Relaxed point defects in Pm4O5Se (P-3m1)

Each is one defect in a periodic cell, named by the atoms that it adds and removes. Nearby atoms may have rearranged, and its site needn't be the most stable one. Unless it was free, the lattice is the bulk crystal's, which may come from another functional.

One O vacancy (O34Pm28Se7, charge +1, atomic moments summing to 0.5 μB), relaxed in r2SCAN:
69
Lattice="-7.7895 -6.7459 0 -9.7368 3.3729 0 0 0 -12.9108" pbc="T T T"
O -11.683 0.001 -12.89
Pm -11.675 -4.532 -11.45
Pm -7.789 -4.501 -11.479
Pm -13.602 -1.15 -11.465
Pm -9.728 -1.089 -11.465
Pm -1.981 -1.139 -11.466
Pm -7.767 2.273 -11.451
Pm -5.875 -1.113 -11.45
O -9.742 -5.636 -10.862
O -11.656 -2.276 -10.91
O -3.931 -2.26 -10.91
O -15.564 -2.248 -10.862
O -7.795 -2.24 -10.863
O -5.842 1.124 -10.881
O -9.727 1.157 -10.908
O -11.689 -4.505 -9.115
O -7.79 -4.499 -9.102
O -13.608 -1.128 -9.129
O -9.745 -1.105 -9.129
O -5.845 -1.117 -9.115
O -1.961 -1.145 -9.129
O -7.782 2.247 -9.116
Pm -9.734 -5.63 -8.503
Pm -11.678 -2.253 -8.503
Pm -7.796 -2.251 -8.503
Pm -3.9 -2.254 -8.504
Pm -15.575 -2.245 -8.503
Pm -9.737 1.128 -8.503
Pm -5.842 1.123 -8.477
Se -9.752 -3.367 -6.465
Se -5.828 -3.365 -6.466
Se -9.735 3.353 -6.468
Se -13.633 -3.368 -6.44
Se -11.683 -0.001 -6.447
Se -7.792 -0.005 -6.44
Se -3.889 -0.003 -6.44
Pm -7.788 -4.5 -4.542
Pm -11.675 -4.498 -4.4
Pm -13.635 -1.126 -4.403
Pm -9.73 -1.131 -4.403
Pm -5.843 -1.132 -4.4
Pm -1.943 -1.119 -4.404
Pm -7.792 2.254 -4.4
O -3.894 -2.254 -3.79
O -11.678 -2.25 -3.79
O -9.738 1.125 -3.791
O -5.841 1.122 -3.792
O -9.675 -5.587 -3.742
O -7.786 -2.323 -3.741
O -15.638 -2.215 -3.742
O -11.702 -4.489 -2.034
O -13.606 -1.129 -2.038
O -9.743 -1.105 -2.038
O -5.822 -1.114 -2.033
O -1.96 -1.143 -2.039
O -7.788 2.226 -2.034
Pm -3.894 -2.266 -1.45
Pm -11.667 -2.246 -1.451
Pm -9.748 1.133 -1.452
Pm -9.796 -5.654 -1.402
Pm -15.518 -2.286 -1.401
Pm -7.783 -2.182 -1.401
Pm -5.84 1.123 -1.45
O -7.783 -6.604 -0.09
O -9.61 -3.455 -0.099
O -5.974 -3.451 -0.104
O -13.694 -3.346 -0.014
O -7.778 -0.073 -0.013
O -3.838 0.041 -0.014

One Se vacancy (O35Pm28Se6, charge +1, atomic moments summing to 0.3 μB), loosely relaxed in r2SCAN:
69
Lattice="-7.7895 -6.7459 0 -9.7368 3.3729 0 0 0 -12.9108" pbc="T T T"
Pm -11.712 -4.487 -11.481
Pm -7.788 -4.5 -11.479
Pm -9.735 -1.152 -11.481
Pm -13.611 -1.106 -11.481
Pm -5.845 -1.123 -11.461
Pm -1.949 -1.12 -11.478
Pm -7.793 2.248 -11.478
O -9.747 -5.613 -10.887
O -7.784 -2.268 -10.854
O -15.567 -2.246 -10.888
O -11.685 -2.248 -10.85
O -3.883 -2.232 -10.855
O -9.741 1.113 -10.887
O -5.863 1.129 -10.853
O -11.683 -4.501 -9.114
O -7.789 -4.529 -9.106
O -13.638 -1.122 -9.116
O -9.735 -1.12 -9.117
O -5.845 -1.124 -9.101
O -1.921 -1.107 -9.103
O -7.819 2.264 -9.103
Pm -9.756 -5.611 -8.542
Pm -7.789 -2.254 -8.503
Pm -15.563 -2.239 -8.542
Pm -11.686 -2.248 -8.503
Pm -3.893 -2.243 -8.502
Pm -9.738 1.104 -8.542
Pm -5.849 1.125 -8.501
Se -13.679 -3.374 -6.459
Se -9.72 -3.409 -6.46
Se -5.863 -3.413 -6.459
Se -11.663 0.041 -6.459
Se -7.81 0.037 -6.457
Se -3.848 0.002 -6.458
Pm -11.68 -4.498 -4.416
Pm -7.79 -4.476 -4.377
Pm -13.635 -1.13 -4.416
Pm -9.74 -1.118 -4.414
Pm -5.842 -1.125 -4.415
Pm -1.965 -1.134 -4.375
Pm -7.773 2.239 -4.376
O -9.709 -5.636 -3.815
O -15.608 -2.265 -3.816
O -7.793 -2.252 -3.801
O -11.683 -2.249 -3.818
O -3.89 -2.25 -3.802
O -5.845 1.128 -3.803
O -9.739 1.156 -3.812
O -11.666 -4.501 -2.064
O -13.646 -1.14 -2.063
O -9.744 -1.104 -2.063
O -5.842 -1.125 -2.068
O -7.787 -4.485 -2.033
O -1.96 -1.127 -2.029
O -7.782 2.24 -2.031
Pm -11.684 -2.249 -1.458
Pm -9.735 -5.619 -1.44
Pm -15.58 -2.251 -1.44
Pm -3.917 -2.267 -1.437
Pm -7.793 -2.221 -1.437
Pm -9.74 1.127 -1.439
Pm -5.816 1.114 -1.437
O -7.789 -6.744 -0.003
O -13.598 -3.391 -0.002
O -5.812 -3.353 -0.006
O -9.741 -3.335 -0.003
O -11.717 -0.023 -0.002
O -7.786 -0.038 -0.005
O -3.931 0.02 -0.004

One Pm vacancy (O35Pm27Se7, charge -3), loosely relaxed in r2SCAN:
69
Lattice="-7.7895 -6.7459 0 -9.7368 3.3729 0 0 0 -12.9108" pbc="T T T"
O -11.681 -0.001 -12.859
O -10.015 -3.235 -12.823
O -5.589 -3.199 -12.822
O -9.712 3.058 -12.829
Pm -7.79 -4.496 -11.623
Pm -11.673 -4.463 -11.497
Pm -9.786 -1.176 -11.465
Pm -5.819 -1.154 -11.495
Pm -13.653 -1.058 -11.467
Pm -1.879 -1.142 -11.467
Pm -7.826 2.241 -11.494
O -9.705 -5.603 -10.945
O -7.789 -2.286 -10.939
O -15.612 -2.232 -10.942
O -5.843 1.123 -10.932
O -11.749 -2.238 -10.813
O -3.851 -2.2 -10.814
O -9.715 1.063 -10.812
O -11.678 -4.518 -9.155
O -7.79 -4.499 -9.154
O -5.862 -1.119 -9.153
O -7.776 2.262 -9.152
O -9.738 -1.167 -9.121
O -13.67 -1.104 -9.125
O -1.913 -1.104 -9.124
Pm -5.843 1.124 -8.556
Pm -9.704 -5.608 -8.506
Pm -11.694 -2.262 -8.479
Pm -7.794 -2.288 -8.504
Pm -15.61 -2.229 -8.504
Pm -3.903 -2.239 -8.48
Pm -9.727 1.123 -8.478
Se -7.782 -6.732 -6.497
Se -13.65 -3.385 -6.504
Se -9.727 -3.386 -6.497
Se -5.856 -3.374 -6.497
Se -11.684 -0.005 -6.487
Se -7.771 -0.011 -6.502
Se -3.895 0.02 -6.501
Pm -11.65 -4.492 -4.431
Pm -9.714 -1.181 -4.427
Pm -5.854 -1.16 -4.433
Pm -13.691 -1.121 -4.428
Pm -1.909 -1.078 -4.428
Pm -7.809 2.277 -4.431
O -11.714 -2.237 -3.822
O -3.87 -2.233 -3.822
O -9.731 1.092 -3.824
O -5.84 1.121 -3.828
O -9.937 -5.725 -3.708
O -15.393 -2.371 -3.707
O -7.779 -2.028 -3.708
O -11.723 -4.461 -2.033
O -9.787 -1.155 -2.034
O -1.899 -1.156 -2.033
O -13.634 -1.067 -2.03
O -5.793 -1.11 -2.034
O -7.797 2.191 -2.036
Pm -9.803 -5.657 -1.484
Pm -15.52 -2.296 -1.484
Pm -11.719 -2.239 -1.452
Pm -7.784 -2.178 -1.484
Pm -3.869 -2.224 -1.453
Pm -9.727 1.088 -1.452
Pm -5.838 1.122 -1.482
O -7.791 -4.501 -1.2
O -13.682 -3.342 -0.055
O -7.796 -0.061 -0.057
O -3.846 0.025 -0.058

One Pm vacancy (O35Pm27Se7, charge -2, atomic moments summing to 0.7 μB), loosely relaxed in r2SCAN:
69
Lattice="-7.7895 -6.7459 0 -9.7368 3.3729 0 0 0 -12.9108" pbc="T T T"
O -10.01 -3.234 -12.823
O -5.594 -3.198 -12.822
O -11.68 -0.001 -12.849
O -9.709 3.062 -12.835
Pm -7.787 -4.49 -11.637
Pm -11.671 -4.458 -11.504
Pm -9.79 -1.169 -11.48
Pm -13.652 -1.053 -11.483
Pm -5.816 -1.146 -11.509
Pm -1.872 -1.142 -11.482
Pm -7.821 2.24 -11.505
O -9.701 -5.601 -10.951
O -7.789 -2.278 -10.949
O -15.611 -2.231 -10.95
O -5.836 1.127 -10.928
O -11.752 -2.232 -10.818
O -3.847 -2.195 -10.825
O -9.712 1.068 -10.815
O -7.784 -4.49 -9.159
O -5.855 -1.122 -9.155
O -7.773 2.263 -9.153
O -11.669 -4.505 -9.15
O -9.741 -1.162 -9.124
O -13.673 -1.093 -9.124
O -1.91 -1.102 -9.124
Pm -7.794 -2.265 -8.553
Pm -5.835 1.13 -8.573
Pm -9.7 -5.602 -8.546
Pm -15.603 -2.232 -8.55
Pm -11.697 -2.243 -8.509
Pm -3.888 -2.22 -8.521
Pm -9.717 1.125 -8.499
Se -7.779 -6.716 -6.497
Se -13.635 -3.381 -6.501
Se -9.699 -3.406 -6.484
Se -5.895 -3.401 -6.472
Se -11.714 0.002 -6.485
Se -7.774 -0.016 -6.505
Se -3.894 0.003 -6.502
Pm -11.653 -4.508 -4.399
Pm -9.719 -1.179 -4.4
Pm -5.865 -1.156 -4.398
Pm -13.685 -1.133 -4.387
Pm -1.919 -1.089 -4.4
Pm -7.81 2.266 -4.408
O -11.712 -2.248 -3.815
O -3.881 -2.237 -3.816
O -9.734 1.09 -3.822
O -5.842 1.12 -3.819
O -9.936 -5.733 -3.705
O -15.397 -2.376 -3.707
O -7.786 -2.04 -3.709
O -11.723 -4.467 -2.024
O -9.789 -1.155 -2.028
O -1.902 -1.163 -2.025
O -13.634 -1.073 -2.017
O -5.799 -1.11 -2.026
O -7.798 2.188 -2.034
Pm -9.799 -5.659 -1.479
Pm -15.528 -2.3 -1.479
Pm -7.788 -2.184 -1.478
Pm -5.841 1.121 -1.464
Pm -11.719 -2.246 -1.441
Pm -3.875 -2.225 -1.443
Pm -9.725 1.087 -1.444
O -7.791 -4.501 -1.2
O -7.794 -0.056 -0.05
O -3.847 0.026 -0.054
O -13.682 -3.348 -0.049

One interstitial Se atom (O35Pm28Se8, charge -2), loosely relaxed in r2SCAN:
71
Lattice="-7.7895 -6.7459 0 -9.7368 3.3729 0 0 0 -12.9108" pbc="T T T"
Se -17.333 -3.416 -12.9
O -9.571 -3.396 -12.87
O -5.661 1.219 -12.483
Pm -13.586 -1.12 -11.463
Pm -9.654 -1.141 -11.483
Pm -11.627 -4.582 -11.383
Pm -7.681 -4.378 -11.367
Pm -1.898 -1.217 -11.372
Pm -5.727 -0.937 -11.401
Pm -7.462 2.161 -11.276
O -11.631 -2.31 -10.863
O -9.652 -5.635 -10.78
O -7.64 -2.151 -10.825
O -3.891 -2.228 -10.826
O -9.534 1.069 -10.77
O -15.446 -2.274 -10.739
O -5.652 1.067 -10.256
O -7.684 -4.462 -9.059
O -9.653 -1.157 -9.092
O -13.52 -1.122 -9.069
O -11.506 -4.472 -8.988
O -5.746 -1.19 -8.98
O -1.855 -1.17 -9.044
O -7.683 2.257 -8.94
Pm -9.623 -5.635 -8.483
Pm -11.58 -2.26 -8.514
Pm -3.82 -2.271 -8.475
Pm -15.469 -2.248 -8.46
Pm -7.692 -2.227 -8.476
Pm -9.62 1.102 -8.484
Pm -5.71 1.103 -8.16
Se -17.419 -3.368 -6.46
Se -9.628 -3.394 -6.457
Se -5.754 -3.379 -6.452
Se -11.574 -0.019 -6.474
Se -13.516 -3.303 -6.438
Se -7.748 -0.056 -6.434
Se -3.719 -0.058 -6.437
Pm -11.596 -4.503 -4.476
Pm -9.656 -1.207 -4.461
Pm -5.743 -1.162 -4.458
Pm -13.503 -1.073 -4.479
Pm -1.809 -1.148 -4.468
Pm -7.704 2.262 -4.491
Pm -7.697 -4.506 -4.431
O -5.751 1.098 -4.057
O -9.675 -5.63 -3.87
O -11.629 -2.293 -3.861
O -15.438 -2.21 -3.898
O -3.784 -2.189 -3.874
O -9.605 1.032 -3.909
O -7.675 -2.263 -3.839
O -7.728 -4.513 -2.15
O -9.692 -1.27 -2.17
O -1.787 -1.171 -2.206
O -13.438 -0.994 -2.203
O -7.702 2.243 -2.205
O -11.664 -4.507 -2.098
O -5.732 -1.165 -2.083
Pm -5.846 1.083 -1.664
Pm -15.346 -2.112 -1.562
Pm -9.615 0.936 -1.578
Pm -9.727 -5.636 -1.54
Pm -11.664 -2.256 -1.462
Pm -3.712 -2.179 -1.479
Pm -7.716 -2.3 -1.448
O -13.583 -2.843 -0.128
O -8.011 -0.255 -0.136
O -3.382 -0.258 -0.05
O -5.795 -3.484 -0.042
O -11.543 -0.003 -0.008

One interstitial Pm atom (O35Pm29Se7, charge +3), loosely relaxed in r2SCAN:
71
Lattice="-7.7895 -6.7459 0 -9.7368 3.3729 0 0 0 -12.9108" pbc="T T T"
O -6.01 -3.189 -12.891
O -3.972 -0.235 -12.895
O -7.532 0.052 -12.901
O -13.512 -3.504 -12.798
O -9.687 -3.197 -12.794
O -11.866 -0.04 -12.796
Pm -7.819 -4.013 -11.658
Pm -2.355 -1.388 -11.663
Pm -7.361 2.027 -11.656
Pm -11.602 -4.442 -11.417
Pm -13.635 -1.225 -11.418
Pm -9.834 -1.079 -11.416
Pm -5.843 -1.122 -11.434
O -9.701 -5.632 -10.997
O -15.613 -2.281 -10.997
O -9.735 1.169 -11.023
O -4.033 -2.384 -10.763
O -11.691 -2.248 -10.79
O -7.842 -2.058 -10.762
O -5.656 1.075 -10.76
Pm -0.006 0.001 -10.671
O -7.787 -4.586 -9.219
O -1.867 -1.076 -9.221
O -7.875 2.289 -9.215
O -11.658 -4.482 -9.07
O -13.641 -1.154 -9.071
O -9.766 -1.102 -9.072
O -5.844 -1.124 -9.028
Pm -9.803 -5.576 -8.382
Pm -15.514 -2.215 -8.381
Pm -11.689 -2.246 -8.424
Pm -7.788 -2.248 -8.435
Pm -3.9 -2.247 -8.435
Pm -9.745 1.048 -8.378
Pm -5.846 1.12 -8.435
Se -7.789 -6.745 -6.455
Se -13.63 -3.392 -6.424
Se -9.727 -3.358 -6.425
Se -5.845 -3.39 -6.446
Se -11.703 0.006 -6.425
Se -7.805 0.011 -6.444
Se -3.881 0.009 -6.445
Pm -5.843 -1.125 -4.485
Pm -11.647 -4.492 -4.39
Pm -7.801 -4.491 -4.399
Pm -13.648 -1.156 -4.392
Pm -9.764 -1.091 -4.39
Pm -1.942 -1.135 -4.399
Pm -7.783 2.259 -4.397
O -9.714 -5.651 -3.763
O -15.616 -2.251 -3.763
O -3.896 -2.286 -3.836
O -11.687 -2.248 -3.758
O -7.826 -2.223 -3.836
O -5.809 1.142 -3.836
O -9.722 1.158 -3.761
O -5.841 -1.126 -2.17
O -11.608 -4.508 -1.976
O -7.819 -4.449 -1.99
O -13.682 -1.185 -1.976
O -1.972 -1.171 -1.988
O -9.769 -1.05 -1.973
O -7.74 2.253 -1.988
Pm -3.982 -2.292 -1.542
Pm -7.783 -2.149 -1.541
Pm -5.763 1.07 -1.539
Pm -9.692 -5.674 -1.447
Pm -15.649 -2.258 -1.447
Pm -11.687 -2.25 -1.435
Pm -9.712 1.191 -1.444
O -7.798 -6.735 -0.06

One interstitial Pm atom (O35Pm29Se7, charge +2, atomic moments summing to 0.9 μB), loosely relaxed in r2SCAN:
71
Lattice="-7.7895 -6.7459 0 -9.7368 3.3729 0 0 0 -12.9108" pbc="T T T"
O -7.807 -6.695 -12.906
O -13.53 -3.48 -12.836
O -9.739 -3.239 -12.842
O -11.892 -0.044 -12.843
Pm -7.819 -4.165 -11.693
Pm -2.294 -1.327 -11.701
Pm -7.406 2.069 -11.692
Pm -11.609 -4.458 -11.417
Pm -13.64 -1.196 -11.421
Pm -9.809 -1.107 -11.436
Pm -5.849 -1.135 -11.444
O -9.731 1.145 -11.13
O -15.591 -2.266 -10.972
O -9.728 -5.624 -10.937
O -3.997 -2.346 -10.789
O -11.692 -2.247 -10.795
O -7.829 -2.121 -10.811
O -5.696 1.079 -10.783
Pm -9.735 3.34 -10.441
O -7.791 -4.568 -9.176
O -1.882 -1.076 -9.192
O -7.861 2.283 -9.192
O -11.693 -4.47 -9.06
O -13.622 -1.116 -9.061
O -9.756 -1.119 -9.089
O -5.851 -1.128 -9.05
Pm -7.786 -2.275 -8.484
Pm -3.881 -2.22 -8.462
Pm -5.87 1.122 -8.455
Pm -9.837 -5.553 -8.367
Pm -15.487 -2.193 -8.377
Pm -11.688 -2.239 -8.435
Pm -9.742 1.029 -8.371
Se -7.791 -6.743 -6.452
Se -13.632 -3.39 -6.422
Se -5.845 -3.374 -6.443
Se -9.728 -3.343 -6.421
Se -11.701 0.007 -6.415
Se -7.801 -0.002 -6.437
Se -3.89 0.005 -6.438
Pm -5.844 -1.126 -4.471
Pm -11.65 -4.488 -4.393
Pm -7.803 -4.485 -4.395
Pm -13.646 -1.157 -4.392
Pm -9.756 -1.09 -4.368
Pm -1.944 -1.137 -4.385
Pm -7.786 2.257 -4.389
O -9.714 -5.648 -3.767
O -15.623 -2.253 -3.766
O -3.892 -2.286 -3.831
O -11.678 -2.245 -3.762
O -7.822 -2.228 -3.814
O -5.816 1.143 -3.836
O -9.725 1.162 -3.751
O -5.838 -1.128 -2.167
O -11.619 -4.506 -2.007
O -7.813 -4.453 -1.987
O -13.68 -1.191 -2.013
O -1.965 -1.159 -1.976
O -9.758 -1.046 -1.962
O -7.753 2.252 -1.976
Pm -3.981 -2.308 -1.523
Pm -7.774 -2.161 -1.502
Pm -5.76 1.065 -1.534
Pm -9.704 -5.657 -1.441
Pm -15.638 -2.253 -1.435
Pm -11.685 -2.252 -1.426
Pm -9.719 1.189 -1.411
O -5.941 -3.218 -0.028
O -3.957 -0.173 -0.015
O -7.523 0.043 -0.018

O in place of one Pm atom (O36Pm27Se7, charge +1), loosely relaxed in r2SCAN:
70
Lattice="-7.7895 -6.7459 0 -9.7368 3.3729 0 0 0 -12.9108" pbc="T T T"
O -10.016 -3.236 -12.878
O -5.581 -3.093 -12.864
O -11.685 0.062 -12.881
O -9.712 3.044 -12.818
Pm -7.803 -4.531 -11.642
Pm -11.7 -4.455 -11.522
Pm -9.81 -1.195 -11.506
Pm -1.858 -1.176 -11.521
Pm -5.807 -1.087 -11.517
Pm -13.681 -0.983 -11.539
Pm -7.819 2.211 -11.502
O -9.73 -5.626 -10.964
O -7.791 -2.292 -10.977
O -15.607 -2.229 -10.974
O -11.808 -2.202 -10.869
O -3.847 -2.164 -10.818
O -9.709 1.009 -10.816
O -5.828 1.169 -10.85
O -11.624 -4.456 -9.1
O -7.834 -4.498 -9.103
O -9.774 -1.269 -9.094
O -5.861 -1.125 -9.128
O -1.895 -1.131 -9.138
O -13.727 -1.049 -9.141
O -7.825 2.258 -9.124
Pm -7.758 -2.256 -8.654
Pm -9.726 -5.668 -8.639
Pm -15.614 -2.247 -8.606
Pm -11.821 -2.208 -8.607
Pm -3.881 -2.195 -8.552
Pm -9.73 1.034 -8.55
Pm -5.85 1.151 -8.538
Se -13.602 -3.357 -6.521
Se -7.847 -0.087 -6.494
Se -11.713 -0.041 -6.507
Se -3.861 0.052 -6.52
Se -9.728 3.349 -6.516
Se -6.147 -3.461 -6.384
Se -8.203 -4.634 -5.322
Pm -5.791 -1.072 -4.475
Pm -11.682 -4.445 -4.431
Pm -13.712 -1.111 -4.401
Pm -1.946 -1.102 -4.434
Pm -9.811 -1.045 -4.377
Pm -7.778 2.268 -4.397
O -9.747 -5.598 -3.936
O -11.73 -2.204 -3.887
O -3.898 -2.199 -3.884
O -5.789 1.161 -3.871
O -8.803 -3.111 -3.837
O -9.764 1.164 -3.825
O -15.394 -2.381 -3.723
O -7.743 -2.084 -3.701
O -5.872 -1.096 -2.156
O -11.668 -4.466 -2.145
O -1.946 -1.043 -2.097
O -7.793 2.181 -2.057
O -9.765 -1.085 -2.045
O -13.624 -1.041 -2.043
Pm -9.748 -5.56 -1.552
Pm -15.492 -2.312 -1.491
Pm -11.706 -2.233 -1.486
Pm -3.922 -2.167 -1.493
Pm -5.815 1.131 -1.482
Pm -9.759 1.153 -1.455
Pm -7.793 -2.174 -1.373
O -7.746 -4.504 -1.142
O -13.634 -3.392 -0.123
O -3.955 0.08 -0.097
O -7.732 -0.063 -0.027

O in place of one Pm atom (O36Pm27Se7, charge -1), loosely relaxed in r2SCAN:
70
Lattice="-7.7895 -6.7459 0 -9.7368 3.3729 0 0 0 -12.9108" pbc="T T T"
O -10.005 -3.24 -12.802
O -5.606 -3.194 -12.791
O -11.679 -0.002 -12.811
O -9.707 3.067 -12.811
Pm -7.794 -4.494 -11.62
Pm -11.694 -4.465 -11.483
Pm -9.8 -1.176 -11.478
Pm -5.836 -1.145 -11.48
Pm -1.866 -1.138 -11.48
Pm -13.641 -1.041 -11.482
Pm -7.809 2.214 -11.493
O -9.717 -5.606 -10.93
O -7.802 -2.278 -10.919
O -15.593 -2.243 -10.949
O -5.843 1.11 -10.861
O -11.761 -2.234 -10.792
O -3.84 -2.18 -10.813
O -9.717 1.059 -10.797
O -7.785 -4.506 -9.176
O -11.68 -4.504 -9.118
O -9.748 -1.162 -9.107
O -5.867 -1.16 -9.109
O -13.679 -1.082 -9.112
O -1.891 -1.094 -9.098
O -7.798 2.262 -9.123
Pm -9.732 -5.595 -8.559
Pm -7.815 -2.28 -8.562
Pm -15.592 -2.245 -8.595
Pm -11.72 -2.244 -8.498
Pm -3.865 -2.211 -8.538
Pm -9.721 1.087 -8.523
Pm -5.848 1.116 -8.516
Se -13.632 -3.371 -6.48
Se -9.732 -3.391 -6.456
Se -11.722 0.036 -6.464
Se -7.811 0.008 -6.477
Se -3.919 -0.041 -6.486
Se -7.734 -6.574 -6.382
Se -5.931 -3.484 -6.371
O -7.591 -4.515 -6.345
Pm -11.65 -4.513 -4.378
Pm -9.71 -1.153 -4.364
Pm -13.646 -1.151 -4.315
Pm -5.873 -1.131 -4.334
Pm -1.956 -1.098 -4.335
Pm -7.773 2.264 -4.339
O -11.686 -2.252 -3.79
O -3.905 -2.253 -3.779
O -9.735 1.121 -3.803
O -5.826 1.12 -3.781
O -9.922 -5.734 -3.697
O -15.398 -2.361 -3.678
O -7.789 -2.046 -3.693
O -11.708 -4.466 -2.022
O -1.918 -1.166 -1.986
O -13.622 -1.09 -1.96
O -9.782 -1.138 -1.999
O -5.809 -1.109 -1.993
O -7.788 2.192 -1.998
Pm -9.798 -5.651 -1.464
Pm -7.79 -2.19 -1.458
Pm -15.535 -2.302 -1.446
Pm -11.697 -2.261 -1.414
Pm -3.891 -2.224 -1.405
Pm -9.722 1.1 -1.42
Pm -5.817 1.13 -1.421
O -7.789 -4.503 -1.186
O -13.653 -3.409 -0.02
O -7.794 -0.047 -0.002
O -3.869 0.049 -0.041

O in place of one Pm atom (O36Pm27Se7, charge -3), loosely relaxed in r2SCAN:
70
Lattice="-7.7895 -6.7459 0 -9.7368 3.3729 0 0 0 -12.9108" pbc="T T T"
O -10.008 -3.248 -12.822
O -5.58 -3.149 -12.832
O -11.647 0.043 -12.828
O -9.714 3.111 -12.755
Pm -7.808 -4.498 -11.637
Pm -11.721 -4.423 -11.517
Pm -9.771 -1.178 -11.482
Pm -5.829 -1.12 -11.487
Pm -1.851 -1.12 -11.463
Pm -13.627 -0.993 -11.484
Pm -7.828 2.282 -11.495
O -9.749 -5.57 -10.959
O -15.587 -2.178 -10.957
O -7.781 -2.282 -10.939
O -5.866 1.148 -10.909
O -11.745 -2.201 -10.821
O -3.84 -2.141 -10.805
O -9.7 1.052 -10.822
O -11.727 -4.467 -9.169
O -7.802 -4.494 -9.18
O -9.727 -1.173 -9.129
O -5.868 -1.095 -9.139
O -1.859 -1.059 -9.113
O -13.642 -1.043 -9.139
O -7.811 2.309 -9.149
Pm -9.774 -5.537 -8.573
Pm -15.568 -2.162 -8.571
Pm -7.782 -2.289 -8.503
Pm -11.704 -2.231 -8.48
Pm -3.888 -2.184 -8.472
Pm -9.715 1.063 -8.522
Pm -5.87 1.155 -8.545
Se -7.827 -6.711 -6.689
Se -9.735 -3.393 -6.504
Se -5.849 -3.379 -6.5
Se -13.696 -3.34 -6.512
Se -11.667 0.034 -6.489
Se -7.781 0.018 -6.499
Se -3.894 0.058 -6.51
O -7.752 -6.451 -4.909
Pm -11.726 -4.453 -4.415
Pm -9.687 -1.185 -4.415
Pm -13.629 -1.06 -4.406
Pm -5.844 -1.133 -4.423
Pm -1.865 -1.015 -4.389
Pm -7.855 2.318 -4.378
O -11.689 -2.198 -3.807
O -3.88 -2.195 -3.795
O -9.74 1.033 -3.783
O -5.853 1.125 -3.803
O -7.757 -2.039 -3.707
O -10.112 -5.712 -3.646
O -15.174 -2.389 -3.62
O -11.777 -4.398 -2
O -9.757 -1.159 -1.999
O -5.797 -1.084 -2.036
O -1.871 -1.107 -1.995
O -13.583 -0.998 -1.966
O -7.828 2.222 -1.989
Pm -9.841 -5.597 -1.464
Pm -7.754 -2.181 -1.482
Pm -5.858 1.137 -1.473
Pm -15.476 -2.253 -1.449
Pm -11.704 -2.203 -1.44
Pm -3.866 -2.158 -1.447
Pm -9.731 1.087 -1.432
O -7.778 -4.496 -1.213
O -3.887 0.083 -0.067
O -13.689 -3.311 -0.014
O -7.777 -0.053 -0.043

O in place of one Pm atom (O36Pm27Se7, charge -5), loosely relaxed in r2SCAN:
70
Lattice="-7.7895 -6.7459 0 -9.7368 3.3729 0 0 0 -12.9108" pbc="T T T"
O -13.53 -3.371 -12.863
O -3.936 0.046 -12.885
O -9.695 3.158 -12.862
O -10.045 -3.103 -12.798
O -5.629 -3.127 -12.767
O -11.767 -0.068 -12.805
Pm -7.765 -4.44 -11.655
Pm -7.782 2.27 -11.557
Pm -11.675 -4.412 -11.541
Pm -13.642 -1.054 -11.505
Pm -9.823 -1.125 -11.494
Pm -5.817 -1.095 -11.497
Pm -1.916 -1.091 -11.535
O -9.683 -5.57 -10.977
O -15.617 -2.213 -10.96
O -7.811 -2.242 -10.932
O -9.724 1.135 -10.88
O -5.84 1.169 -10.886
O -11.744 -2.197 -10.768
O -3.842 -2.177 -10.819
O -11.662 -4.486 -9.173
O -7.786 -4.458 -9.173
O -5.859 -1.093 -9.157
O -1.916 -1.07 -9.18
O -7.779 2.294 -9.195
O -13.68 -1.077 -9.144
O -9.736 -1.104 -9.138
Pm -9.703 -5.582 -8.561
Pm -5.833 1.161 -8.571
Pm -15.614 -2.201 -8.547
Pm -11.696 -2.225 -8.494
Pm -7.799 -2.244 -8.539
Pm -3.899 -2.213 -8.513
Pm -9.723 1.171 -8.544
Se -7.785 -6.714 -6.56
Se -13.668 -3.347 -6.565
Se -3.888 0.031 -6.553
Se -9.735 -3.376 -6.538
Se -5.849 -3.333 -6.529
Se -11.654 0.049 -6.537
Se -7.771 0.031 -6.532
Pm -11.757 -4.441 -4.477
Pm -13.601 -1.035 -4.478
Pm -9.684 -1.218 -4.449
Pm -5.837 -1.12 -4.448
Pm -1.799 -1.019 -4.373
Pm -7.916 2.339 -4.394
O -15.205 -2.346 -3.867
O -11.695 -2.196 -3.851
O -3.865 -2.191 -3.851
O -9.724 0.952 -3.905
O -5.859 1.139 -3.868
O -10.148 -5.728 -3.831
O -7.754 -2.032 -3.71
O -7.798 -6.73 -2.876
O -11.655 -4.415 -2.065
O -5.795 -1.083 -2.074
O -13.684 -1.092 -2.043
O -9.792 -1.072 -2.026
O -7.623 2.146 -1.969
O -2.063 -1.245 -1.916
Pm -9.604 -5.703 -1.686
Pm -15.758 -2.332 -1.721
Pm -9.71 1.283 -1.579
Pm -3.965 -2.289 -1.46
Pm -11.724 -2.203 -1.463
Pm -7.81 -2.052 -1.461
Pm -5.704 1.126 -1.485
O -7.818 -4.329 -1.166
O -7.712 -0.035 -0.009
